Relaxed point defects in La2Si2O7 (C2/m)

Each is one defect in a periodic cell, named by the atoms that it adds and removes. Nearby atoms may have rearranged, and its site needn't be the most stable one. Unless it was free, the lattice is the bulk crystal's, which may come from another functional.

One interstitial He atom (HeLa4O14Si4), relaxed in r2SCAN with the lattice free:
23
Lattice="2.608 4.8627 4.4362 2.6081 -4.8628 4.436 1.9831 0.0002 -9.0101" pbc="T T T"
O 3.86 0.384 -5.81
La 4.336 -1.905 -4.952
O 2.179 -1.385 -3.783
O 2.678 1.239 -3.151
Si 2.064 -0.214 -2.671
He 4.092 -2.507 -2.332
O 4.092 4.624 -2.332
O 5.505 1.239 -1.514
O 2.866 -0.504 -1.292
O 6.004 -1.385 -0.881
La 3.346 1.779 -0.432
La 3.847 -1.905 0.288
O 1.199 1.243 0.705
O 4.324 0.384 1.146
O 1.691 -1.377 1.363
Si 1.075 0.081 1.825
O 3.1 -4.761 2.173
Si 5.126 0.081 2.521
O 4.509 -1.377 2.983
O 5.002 1.243 3.641
La 2.854 1.779 4.778
O 3.334 -0.505 5.638
Si 4.136 -0.214 7.017
